Relaxed surfaces of Sr5Ga2Bi (I4/mcm)

Miller indices refer to the conventional cell with roughly a = 8.6 Å, c = 15.9 Å. A slab's termination, or an adsorbate's site, needn't be the most stable one. Unless it was free, the lattice is the bulk crystal's, which may come from another functional.

A (102) slab (8 Bi, 16 Ga and 40 Sr atoms, net moment 16.3 μB), relaxed in r2SCAN+rVV10:
64
Lattice="8.5224 0 0 0 23.0569 0 0 0 25.2469" pbc="T T F"
Sr 2.864 8.695 7.718
Sr 5.659 20.223 7.718
Ga 5.232 0.437 7.896
Ga 3.29 11.965 7.896
Sr 6.817 3.398 8.059
Sr 8.474 11.427 8.14
Sr 1.706 14.927 8.059
Sr 0.049 22.955 8.14
Bi 4.347 5.703 8.583
Sr 6.961 7.869 8.566
Bi 4.175 17.232 8.583
Sr 1.561 19.398 8.566
Sr 2.876 2.556 8.834
Ga 5.224 10.761 8.83
Sr 5.646 14.084 8.834
Ga 3.298 22.29 8.83
Ga 0.922 9.01 10.398
Ga 7.6 20.539 10.398
Sr 1.538 5.794 10.632
Sr 6.984 17.323 10.632
Sr 5.808 0.343 10.961
Sr 2.714 11.872 10.961
Bi 0.047 2.626 11.128
Bi 8.475 14.154 11.128
Sr 4.296 8.344 11.151
Sr 4.227 19.872 11.151
Sr 5.756 4.84 11.598
Sr 2.766 16.368 11.598
Ga 7.596 7.669 11.744
Sr 7.063 10.932 11.704
Ga 0.926 19.198 11.744
Sr 1.459 22.461 11.704
Sr 2.802 2.674 13.543
Ga 3.335 5.937 13.503
Sr 5.72 14.203 13.543
Ga 5.187 17.466 13.503
Sr 1.495 8.767 13.649
Sr 7.027 20.295 13.649
Sr 0.034 5.263 14.096
Bi 4.309 10.981 14.119
Sr 8.488 16.791 14.096
Bi 4.214 22.509 14.119
Sr 6.976 1.735 14.286
Sr 1.547 13.263 14.286
Sr 5.8 7.813 14.615
Sr 2.723 19.341 14.615
Ga 5.183 4.597 14.849
Ga 3.339 16.125 14.849
Ga 0.963 2.845 16.417
Sr 7.137 11.051 16.413
Ga 7.559 14.374 16.417
Sr 1.385 22.58 16.413
Sr 2.7 5.737 16.681
Bi 0.086 7.903 16.664
Sr 5.822 17.266 16.681
Bi 8.436 19.432 16.664
Sr 4.212 2.18 17.106
Sr 4.31 13.708 17.106
Sr 2.555 10.208 17.188
Sr 5.967 21.737 17.188
Ga 7.552 1.642 17.351
Ga 0.971 13.17 17.351
Sr 7.125 4.912 17.529
Sr 1.398 16.441 17.529

A (103) slab (6 Bi, 12 Ga and 30 Sr atoms, net moment 9.6 μB), relaxed in r2SCAN+rVV10 with the first 19 atoms held:
48
Lattice="8.5224 0 0 -4.2612 14.9564 0 0 0 28.6406" pbc="T T F"
Sr 5.749 6.423 12.093
Bi 4.261 9.687 12.124
Sr -2.773 12.951 12.155
Ga 0.919 1.174 12.753
Sr 1.488 11.852 12.822
Sr 4.261 0.388 13.23
Sr 2.773 3.88 13.637
Ga 3.342 14.559 13.707
Sr 7.035 2.781 14.305
Bi 0 6.045 14.336
Sr -1.488 9.309 14.367
Sr 2.773 8.21 15.034
Ga -0.919 12.488 14.965
Sr 4.261 11.702 15.442
Sr 1.488 0.238 15.849
Ga 0.919 10.916 15.919
Bi 4.261 2.403 16.548
Sr 1.488 14.096 16.517
Sr 5.749 5.667 16.579
Sr 1.396 5.158 7.734
Bi -0.031 2.212 8.036
Sr 5.875 4.156 8.357
Ga 0.915 8.322 8.568
Sr 4.28 7.72 8.812
Sr 2.469 11.193 9.072
Ga -0.996 6.961 9.244
Sr 2.675 1.433 9.814
Sr -1.441 10.219 9.794
Bi 0.026 13.326 10.142
Sr 6.939 0.555 10.484
Ga 3.355 4.789 10.452
Sr 0.024 3.964 11.004
Ga 5.134 3.252 11.463
Sr 1.525 7.515 11.506
Sr 1.55 4.537 17.163
Ga 5.21 8.877 17.213
Sr 0.019 8.03 17.562
Sr -1.569 11.556 18.101
Ga 3.313 7.291 18.238
Bi 4.306 13.708 18.55
Sr 2.772 10.597 18.723
Sr 7.132 1.921 18.821
Ga -0.949 5.188 19.443
Sr 2.514 0.911 19.519
Sr 4.328 4.355 19.974
Ga 0.974 3.761 20.122
Sr 5.804 7.897 20.23
Sr 1.474 6.842 20.899
